Relaxed structures: P4mm BaTiO3(100) on R-3m CaGa2As2(10-14)

5 cells of BaTiO3(100) on 2 of CaGa2As2(10-14), with [001] along [1-210]; the film is strained by −1.5% and −4.6% in the plane and +5.7% along its normal. The learned potential PET-MAD placed the film on the substrate, for up to three pairs of terminations. DFT then relaxed up to 6 Å on each side of the interface, with the rest of the substrate held and the rest of the film rigid, and the same atoms of each slab alone.

The interface (32 As, 25 Ba, 16 Ca, 32 Ga, 75 O and 25 Ti atoms), relaxed in r2SCAN+rVV10:
205
Lattice="3.9761 0 0 0 18.9646 0 0 0 56" pbc="T T F"
As 3.975 5.048 6.642
As 3.975 14.53 6.642
Ga 1.987 3.596 6.66
Ga 1.987 13.078 6.66
Ca 1.985 7.285 6.801
As 3.974 9.4 6.76
Ca 1.985 16.767 6.801
As 3.974 18.883 6.76
Ga 1.987 1.243 7.327
Ga 1.987 10.726 7.327
Ga 0.003 5.274 9.218
Ga 0.003 14.756 9.218
As 1.99 6.713 9.714
As 1.99 16.195 9.714
Ca 0 8.961 9.752
Ca 0 18.443 9.752
As 1.99 1.693 9.864
As 1.99 11.176 9.864
Ga 0.001 3.135 10.375
Ga 0.001 12.618 10.375
Ga 1.988 6.947 12.206
Ga 1.988 16.43 12.206
As 0 8.395 12.717
As 0 17.877 12.717
Ca 1.988 1.146 12.793
Ca 1.988 10.628 12.793
As 0 3.379 12.869
As 0 12.862 12.869
Ga 1.988 4.827 13.379
Ga 1.988 14.309 13.379
Ga 0 8.614 15.219
Ga 0 18.097 15.219
As 1.988 0.58 15.73
As 1.988 10.062 15.73
Ca 0 2.813 15.806
Ca 0 12.296 15.806
As 1.988 5.047 15.882
As 1.988 14.529 15.882
Ga 0 6.494 16.392
Ga 0 15.977 16.392
Ga 1.988 0.799 18.232
Ga 1.988 10.282 18.232
As 0 2.247 18.742
As 0 11.729 18.742
Ca 1.988 4.481 18.818
Ca 1.988 13.963 18.818
As 0 6.714 18.894
As 0 16.196 18.894
Ga 1.988 8.162 19.405
Ga 1.988 17.644 19.405
Ga 0 2.467 21.245
Ga 0 11.949 21.245
As 1.988 3.914 21.755
Ca 0 6.148 21.831
As 1.988 13.397 21.755
Ca 0 15.63 21.831
As 1.988 8.381 21.907
As 1.988 17.863 21.907
Ga 0 0.346 22.418
Ga 0 9.829 22.418
Ga 1.987 4.169 24.194
Ga 1.987 13.653 24.319
As 3.974 5.55 24.714
As 3.975 0.573 24.845
As 3.975 15.092 24.837
As 3.974 10.12 24.923
Ca 1.986 7.892 24.992
Ca 1.987 17.338 24.978
Ga 1.987 1.985 25.202
Ga 1.985 11.51 25.565
Ga 3.971 5.571 27.177
Ga 0 15.549 27.432
As 1.993 2.099 27.618
As 1.982 6.83 27.737
As 1.987 16.989 27.861
As 1.983 11.745 28.041
Ga 0.006 3.377 28.266
Ga 3.971 13.208 28.415
Ca 0.013 0.225 28.94
Ca 0 8.425 29.175
O 3.969 2.515 30.185
O 1.963 0.547 30.37
O 1.968 4.401 30.446
O 1.951 8.313 30.449
O 3.937 13.747 30.427
O 3.931 6.447 30.53
Ti 2.004 2.497 30.572
Ti 2.075 6.272 30.624
O 3.942 17.692 30.683
O 3.941 10.072 30.763
O 1.937 15.707 30.786
Ti 2.06 17.543 30.788
Ti 2.062 13.845 30.869
Ti 2.054 10.159 30.964
O 1.927 11.983 30.953
O 2.005 2.466 32.367
O 1.994 6.283 32.495
Ba 0.03 4.407 32.681
O 2.035 13.897 32.696
O 1.998 17.703 32.656
Ba 0.027 0.582 32.769
Ba 0.035 8.12 32.821
O 2.003 10.003 32.784
Ba 0.042 15.787 32.82
Ba 0.036 11.972 32.872
O 1.965 0.621 34.731
O 1.96 4.362 34.686
O 3.958 2.5 34.784
O 3.96 6.231 34.816
O 1.971 8.132 34.784
O 1.979 11.968 34.799
O 3.972 13.882 34.846
O 1.975 15.781 34.783
O 3.962 17.689 34.829
O 3.964 10.049 34.86
Ti 2.072 2.492 35
Ti 2.07 6.258 34.986
Ti 2.08 10.056 34.976
Ti 2.075 13.868 34.989
Ti 2.072 17.666 34.969
O 2.022 2.484 36.816
O 2.022 6.277 36.816
O 2.022 10.07 36.816
O 2.022 13.863 36.816
O 2.022 17.656 36.816
Ba 0.055 0.583 37.007
Ba 0.055 4.376 37.007
Ba 0.055 8.169 37.007
Ba 0.055 11.962 37.007
Ba 0.055 15.755 37.007
O 1.978 0.594 38.958
O 3.967 2.506 39.027
O 1.978 4.387 38.958
O 3.967 6.299 39.027
O 1.978 8.18 38.958
O 3.967 10.092 39.027
O 1.978 11.973 38.958
O 3.967 13.885 39.027
O 1.978 15.765 38.958
O 3.967 17.678 39.027
Ti 2.086 2.468 39.193
Ti 2.086 6.261 39.193
Ti 2.086 10.054 39.193
Ti 2.086 13.847 39.193
Ti 2.086 17.64 39.193
O 2.022 2.484 41.019
O 2.022 6.277 41.019
O 2.022 10.07 41.019
O 2.022 13.863 41.019
O 2.022 17.656 41.019
Ba 0.055 0.583 41.21
Ba 0.055 4.376 41.21
Ba 0.055 8.169 41.21
Ba 0.055 11.962 41.21
Ba 0.055 15.755 41.21
O 1.978 0.594 43.161
O 3.967 2.506 43.229
O 1.978 4.387 43.161
O 3.967 6.299 43.229
O 1.978 8.18 43.161
O 3.967 10.092 43.229
O 1.978 11.973 43.161
O 3.967 13.885 43.229
O 1.978 15.765 43.161
O 3.967 17.678 43.229
Ti 2.086 2.468 43.395
Ti 2.086 6.261 43.395
Ti 2.086 10.054 43.395
Ti 2.086 13.847 43.395
Ti 2.086 17.64 43.395
Ba 0.061 0.583 45.316
O 2.035 2.48 45.271
Ba 0.061 4.376 45.316
O 2.035 6.273 45.271
Ba 0.061 8.169 45.316
O 2.035 10.066 45.271
Ba 0.061 11.962 45.316
O 2.035 13.859 45.271
Ba 0.061 15.755 45.316
O 2.035 17.652 45.271
O 2.043 0.583 47.354
O 0.056 2.479 47.416
O 2.043 4.376 47.354
O 0.056 6.272 47.416
O 2.043 8.169 47.354
O 0.056 10.065 47.416
O 2.043 11.962 47.354
O 0.056 13.858 47.416
O 2.043 15.755 47.354
O 0.056 17.651 47.416
Ti 2.035 2.481 47.458
Ti 2.035 6.274 47.458
Ti 2.035 10.067 47.458
Ti 2.035 13.86 47.458
Ti 2.035 17.653 47.458
O 2.039 2.479 49.345
O 2.039 6.272 49.345
O 2.039 10.065 49.345
O 2.039 13.858 49.345
O 2.039 17.651 49.345
Ba 0.051 0.585 49.356
Ba 0.051 4.378 49.356
Ba 0.051 8.171 49.356
Ba 0.051 11.964 49.356
Ba 0.051 15.757 49.356

The strained slab of P4mm BaTiO3(100) alone (25 Ba, 75 O and 25 Ti atoms), relaxed in r2SCAN+rVV10:
125
Lattice="3.9761 0 0 0 18.9646 0 0 0 32" pbc="T T F"
O 2.135 0.579 6.596
O 2.135 4.371 6.596
O 2.135 8.164 6.597
O 2.136 11.957 6.597
O 2.136 15.75 6.597
O 0.145 2.475 6.729
O 0.145 6.268 6.729
O 0.146 10.061 6.729
O 0.146 13.854 6.729
O 0.145 17.647 6.729
Ti 2.001 2.476 6.848
Ti 2 6.269 6.849
Ti 2 10.062 6.849
Ti 1.999 13.854 6.849
Ti 2 17.647 6.849
O 2.064 2.475 8.688
O 2.064 6.268 8.688
O 2.064 10.061 8.688
O 2.064 13.854 8.689
O 2.064 17.647 8.688
Ba 0.051 0.579 8.779
Ba 0.051 4.372 8.779
Ba 0.051 8.165 8.779
Ba 0.051 11.957 8.779
Ba 0.051 15.751 8.779
O 2.098 0.579 10.779
O 2.098 4.371 10.779
O 2.098 8.164 10.779
O 2.098 11.957 10.779
O 2.098 15.75 10.779
O 0.103 2.475 10.854
Ti 1.985 2.474 10.95
O 0.103 6.268 10.854
Ti 1.984 6.267 10.95
O 0.103 10.061 10.854
Ti 1.984 10.06 10.949
O 0.103 13.854 10.854
Ti 1.984 13.853 10.949
O 0.103 17.647 10.854
Ti 1.984 17.646 10.95
O 2.026 2.476 12.808
O 2.026 6.269 12.808
O 2.026 10.062 12.808
O 2.026 13.854 12.808
O 2.026 17.647 12.808
Ba 0.06 0.575 12.999
Ba 0.06 4.368 12.999
Ba 0.06 8.161 12.999
Ba 0.06 11.954 12.999
Ba 0.06 15.747 12.999
O 1.982 0.586 14.95
O 3.972 2.498 15.019
O 1.982 4.379 14.95
O 3.972 6.291 15.019
O 1.982 8.171 14.95
O 3.972 10.084 15.019
O 1.982 11.964 14.95
O 3.972 13.877 15.019
O 1.982 15.757 14.95
O 3.972 17.67 15.019
Ti 2.091 2.46 15.185
Ti 2.091 6.253 15.185
Ti 2.091 10.046 15.185
Ti 2.091 13.839 15.185
Ti 2.091 17.632 15.185
O 2.026 2.476 17.011
O 2.026 6.269 17.011
O 2.026 10.062 17.011
O 2.026 13.854 17.011
O 2.026 17.647 17.011
Ba 0.06 0.575 17.202
Ba 0.06 4.368 17.202
Ba 0.06 8.161 17.202
Ba 0.06 11.954 17.202
Ba 0.06 15.747 17.202
O 1.982 0.586 19.153
O 3.972 2.498 19.221
O 1.982 4.379 19.153
O 3.972 6.291 19.221
O 1.982 8.171 19.153
O 3.972 10.084 19.221
O 1.982 11.964 19.153
O 3.972 13.877 19.221
O 1.982 15.757 19.153
O 3.972 17.67 19.221
Ti 2.091 2.46 19.387
Ti 2.091 6.253 19.387
Ti 2.091 10.046 19.387
Ti 2.091 13.839 19.387
Ti 2.091 17.632 19.387
Ba 0.066 0.575 21.308
O 2.039 2.472 21.263
Ba 0.066 4.368 21.308
O 2.039 6.265 21.263
Ba 0.066 8.161 21.308
O 2.039 10.058 21.263
Ba 0.066 11.953 21.308
O 2.039 13.851 21.263
Ba 0.066 15.746 21.308
O 2.039 17.643 21.263
O 2.048 0.575 23.346
O 2.048 4.368 23.346
O 2.048 8.161 23.346
O 2.048 11.954 23.346
O 2.048 15.747 23.346
O 0.06 2.471 23.408
O 0.06 6.264 23.408
O 0.06 10.056 23.408
O 0.06 13.849 23.408
O 0.06 17.642 23.408
Ti 2.039 2.473 23.45
Ti 2.039 6.266 23.45
Ti 2.039 10.059 23.45
Ti 2.039 13.852 23.45
Ti 2.039 17.645 23.45
Ba 0.056 0.577 25.349
O 2.044 2.471 25.337
Ba 0.056 4.37 25.349
O 2.044 6.264 25.337
Ba 0.056 8.163 25.349
O 2.044 10.057 25.337
Ba 0.056 11.956 25.349
O 2.044 13.85 25.337
Ba 0.056 15.748 25.349
O 2.044 17.642 25.337

The interface (32 As, 25 Ba, 16 Ca, 32 Ga, 75 O and 25 Ti atoms), relaxed in r2SCAN+rVV10:
205
Lattice="3.9761 0 0 0 18.9646 0 0 0 57.6" pbc="T T F"
Ga 1.987 3.596 7.301
As 3.975 5.048 7.284
Ga 1.987 13.078 7.301
As 3.975 14.53 7.284
Ca 1.985 7.285 7.442
As 3.974 9.4 7.402
Ca 1.985 16.767 7.442
As 3.974 18.883 7.402
Ga 1.987 1.243 7.968
Ga 1.987 10.726 7.968
Ga 0.003 5.274 9.859
Ga 0.003 14.756 9.859
As 1.99 6.713 10.355
Ca 0 8.961 10.394
As 1.99 16.195 10.355
Ca 0 18.443 10.394
As 1.99 1.693 10.505
As 1.99 11.176 10.505
Ga 0.001 3.135 11.016
Ga 0.001 12.618 11.016
Ga 1.988 6.947 12.847
Ga 1.988 16.43 12.847
Ca 1.988 1.146 13.434
As 0 8.395 13.358
Ca 1.988 10.628 13.434
As 0 17.877 13.358
As 0 3.379 13.51
As 0 12.862 13.51
Ga 1.988 4.827 14.021
Ga 1.988 14.309 14.021
Ga 0 8.614 15.86
Ga 0 18.097 15.86
As 1.988 0.58 16.371
Ca 0 2.813 16.447
As 1.988 10.062 16.371
Ca 0 12.296 16.447
As 1.988 5.047 16.523
As 1.988 14.529 16.523
Ga 0 6.494 17.033
Ga 0 15.977 17.033
Ga 1.988 0.799 18.873
Ga 1.988 10.282 18.873
As 0 2.247 19.384
As 0 11.729 19.384
Ca 1.988 4.481 19.459
As 0 6.714 19.535
Ca 1.988 13.963 19.459
As 0 16.196 19.535
Ga 1.988 8.162 20.046
Ga 1.988 17.644 20.046
Ga 0 2.467 21.886
Ga 0 11.949 21.886
As 1.988 3.914 22.396
As 1.988 13.397 22.396
Ca 0 6.148 22.472
As 1.988 8.381 22.548
Ca 0 15.63 22.472
As 1.988 17.863 22.548
Ga 0 0.346 23.059
Ga 0 9.829 23.059
Ga 1.987 4.159 24.86
Ga 1.987 13.648 24.928
As 3.974 5.593 25.3
Ca 1.987 7.894 25.454
As 3.975 10.07 25.518
As 3.974 15.023 25.53
As 3.974 0.604 25.569
Ca 1.986 17.27 25.697
Ga 1.985 2.041 26.046
Ga 1.986 11.466 26.027
Ga 3.973 5.969 27.715
Ga 3.973 15.287 28.183
As 1.985 7.301 28.25
As 1.983 2.547 28.44
As 1.985 11.517 28.456
As 1.985 16.756 28.588
Ca 3.972 0.304 28.988
Ga 3.97 3.96 29.085
Ca 3.972 9.184 29.108
Ga 3.974 12.812 29.211
O 3.97 4.46 30.868
O 3.971 0.716 31.115
O 3.973 12.514 31.069
O 3.965 8.656 31.319
Ba 1.984 6.52 31.471
Ba 1.989 14.33 31.638
Ba 1.98 2.661 31.654
Ba 1.987 10.578 31.696
Ba 1.987 17.945 31.8
O 3.966 16.103 31.907
O 3.939 6.542 33.344
O 3.943 2.826 33.534
Ti 0.053 8.501 33.537
O 1.946 8.476 33.472
O 3.946 10.437 33.51
O 1.954 4.697 33.583
O 1.962 0.951 33.721
O 1.963 12.302 33.676
O 3.943 14.142 33.702
Ti 0.037 4.694 33.819
Ti 0.023 16.078 33.764
O 1.964 16.079 33.804
O 3.949 18.046 33.76
Ti 0.021 0.909 33.925
Ti 0.026 12.323 33.933
O 3.973 8.464 35.447
O 0.002 4.75 35.62
O 3.974 0.994 35.728
Ba 2.005 6.668 35.745
O 0 12.235 35.722
Ba 2.003 10.341 35.783
O 3.97 16.083 35.792
Ba 2.001 2.823 35.851
Ba 1.999 14.254 35.864
Ba 1.997 17.922 35.864
O 3.938 2.811 37.79
O 3.938 6.604 37.79
O 3.938 10.397 37.79
O 3.938 14.19 37.79
O 3.938 17.983 37.79
O 1.952 0.899 37.858
O 1.952 4.692 37.858
O 1.952 8.485 37.858
O 1.952 12.278 37.858
O 1.952 16.071 37.858
Ti 0.071 0.937 38.025
Ti 0.071 4.73 38.025
Ti 0.071 8.523 38.025
Ti 0.071 12.316 38.025
Ti 0.071 16.109 38.025
O 0.006 0.921 39.85
O 0.006 4.714 39.85
O 0.006 8.507 39.85
O 0.006 12.3 39.85
O 0.006 16.093 39.85
Ba 2.016 2.822 40.041
Ba 2.016 6.615 40.041
Ba 2.016 10.408 40.041
Ba 2.016 14.201 40.041
Ba 2.016 17.994 40.041
O 3.938 2.811 41.992
O 3.938 6.604 41.992
O 3.938 10.397 41.992
O 3.938 14.19 41.992
O 3.938 17.983 41.992
O 1.952 0.899 42.061
O 1.952 4.692 42.061
O 1.952 8.485 42.061
O 1.952 12.278 42.061
O 1.952 16.071 42.061
Ti 0.071 0.937 42.227
Ti 0.071 4.73 42.227
Ti 0.071 8.523 42.227
Ti 0.071 12.316 42.227
Ti 0.071 16.109 42.227
O 0.006 0.921 44.053
O 0.006 4.714 44.053
O 0.006 8.507 44.053
O 0.006 12.3 44.053
O 0.006 16.093 44.053
Ba 2.016 2.822 44.244
Ba 2.016 6.615 44.244
Ba 2.016 10.408 44.244
Ba 2.016 14.201 44.244
Ba 2.016 17.994 44.244
O 1.987 0.924 46.217
O 0.003 2.82 46.178
O 1.987 4.717 46.217
O 0.003 6.613 46.178
O 1.987 8.51 46.217
O 0.003 10.406 46.178
O 1.987 12.303 46.217
O 0.003 14.198 46.178
O 1.987 16.096 46.217
O 0.003 17.991 46.178
Ti 0.034 0.922 46.283
Ti 0.034 4.715 46.283
Ti 0.034 8.508 46.283
Ti 0.034 12.301 46.283
Ti 0.034 16.094 46.283
O 0.007 0.924 48.243
O 0.007 4.717 48.243
O 0.007 8.51 48.243
O 0.007 12.303 48.243
O 0.007 16.096 48.243
Ba 2.02 2.819 48.31
Ba 2.02 6.612 48.31
Ba 2.02 10.405 48.31
Ba 2.02 14.197 48.31
Ba 2.02 17.99 48.31
Ti 0.11 0.918 50.187
Ti 0.11 4.711 50.187
Ti 0.11 8.504 50.187
Ti 0.11 12.297 50.187
Ti 0.11 16.09 50.187
O 1.894 0.927 50.262
O 3.896 2.825 50.348
O 1.894 4.72 50.262
O 3.896 6.618 50.348
O 1.894 8.512 50.262
O 3.896 10.411 50.348
O 1.894 12.305 50.262
O 3.896 14.204 50.348
O 1.894 16.098 50.262
O 3.896 17.997 50.348

The strained slab of P4mm BaTiO3(100) alone (25 Ba, 75 O and 25 Ti atoms), relaxed in r2SCAN+rVV10:
125
Lattice="3.9761 0 0 0 18.9646 0 0 0 32" pbc="T T F"
O 3.968 0.909 6.704
Ba 1.998 2.805 6.714
O 3.968 4.702 6.704
Ba 1.999 6.597 6.714
O 3.968 8.495 6.704
Ba 1.999 10.391 6.714
O 3.968 12.287 6.704
Ba 1.999 14.184 6.714
O 3.968 16.08 6.704
Ba 1.998 17.977 6.714
Ti 0.036 0.909 8.697
O 1.961 0.908 8.658
O 3.939 2.805 8.665
Ti 0.037 4.702 8.698
O 1.961 4.701 8.659
O 3.939 6.598 8.665
Ti 0.039 8.495 8.697
O 1.96 8.494 8.658
O 3.938 10.391 8.665
Ti 0.039 12.287 8.697
O 1.96 12.287 8.658
O 3.939 14.184 8.665
Ti 0.037 16.08 8.697
O 1.961 16.08 8.658
O 3.939 17.977 8.665
O 3.971 0.909 10.681
O 3.971 4.702 10.681
O 3.971 8.495 10.681
O 3.971 12.288 10.681
O 3.971 16.081 10.681
Ba 1.998 2.805 10.772
Ba 1.998 6.599 10.773
Ba 1.998 10.391 10.773
Ba 1.998 14.185 10.773
Ba 1.998 17.977 10.772
O 3.935 2.801 12.723
O 3.935 6.594 12.723
O 3.935 10.387 12.723
O 3.935 14.18 12.723
O 3.935 17.973 12.723
O 1.948 0.889 12.792
O 1.948 4.682 12.792
O 1.948 8.475 12.792
O 1.948 12.268 12.792
O 1.948 16.061 12.792
Ti 0.067 0.927 12.958
Ti 0.067 4.72 12.958
Ti 0.067 8.513 12.958
Ti 0.067 12.306 12.958
Ti 0.067 16.099 12.958
O 0.003 0.911 14.784
O 0.003 4.704 14.784
O 0.003 8.497 14.784
O 0.003 12.29 14.784
O 0.003 16.083 14.784
Ba 2.013 2.812 14.975
Ba 2.013 6.605 14.975
Ba 2.013 10.398 14.975
Ba 2.013 14.191 14.975
Ba 2.013 17.984 14.975
O 3.935 2.801 16.926
O 3.935 6.594 16.926
O 3.935 10.387 16.926
O 3.935 14.18 16.926
O 3.935 17.973 16.926
O 1.948 0.889 16.994
O 1.948 4.682 16.994
O 1.948 8.475 16.994
O 1.948 12.268 16.994
O 1.948 16.061 16.994
Ti 0.067 0.927 17.16
Ti 0.067 4.72 17.16
Ti 0.067 8.513 17.16
Ti 0.067 12.306 17.16
Ti 0.067 16.099 17.16
O 0.003 0.911 18.986
O 0.003 4.704 18.986
O 0.003 8.497 18.986
O 0.003 12.29 18.986
O 0.003 16.083 18.986
Ba 2.013 2.812 19.177
Ba 2.013 6.605 19.177
Ba 2.013 10.398 19.177
Ba 2.013 14.191 19.177
Ba 2.013 17.984 19.177
O 1.984 0.914 21.15
O 3.975 2.81 21.111
O 1.984 4.707 21.15
O 3.975 6.603 21.111
O 1.984 8.5 21.15
O 3.975 10.396 21.111
O 1.984 12.293 21.15
O 3.975 14.189 21.111
O 1.984 16.086 21.15
O 3.975 17.982 21.111
Ti 0.031 0.912 21.216
Ti 0.031 4.705 21.216
Ti 0.031 8.498 21.216
Ti 0.031 12.291 21.216
Ti 0.031 16.084 21.216
O 0.004 0.914 23.176
Ba 2.017 2.809 23.243
O 0.004 4.707 23.176
Ba 2.017 6.602 23.243
O 0.004 8.5 23.176
Ba 2.017 10.395 23.243
O 0.004 12.293 23.176
Ba 2.017 14.188 23.243
O 0.004 16.086 23.176
Ba 2.017 17.98 23.243
Ti 0.106 0.908 25.12
Ti 0.106 4.701 25.12
Ti 0.106 8.494 25.12
Ti 0.106 12.287 25.12
Ti 0.106 16.08 25.12
O 1.891 0.917 25.195
O 1.891 4.71 25.195
O 1.891 8.503 25.195
O 1.891 12.295 25.195
O 1.891 16.088 25.195
O 3.893 2.815 25.281
O 3.893 6.608 25.281
O 3.893 10.401 25.281
O 3.893 14.194 25.281
O 3.893 17.987 25.281
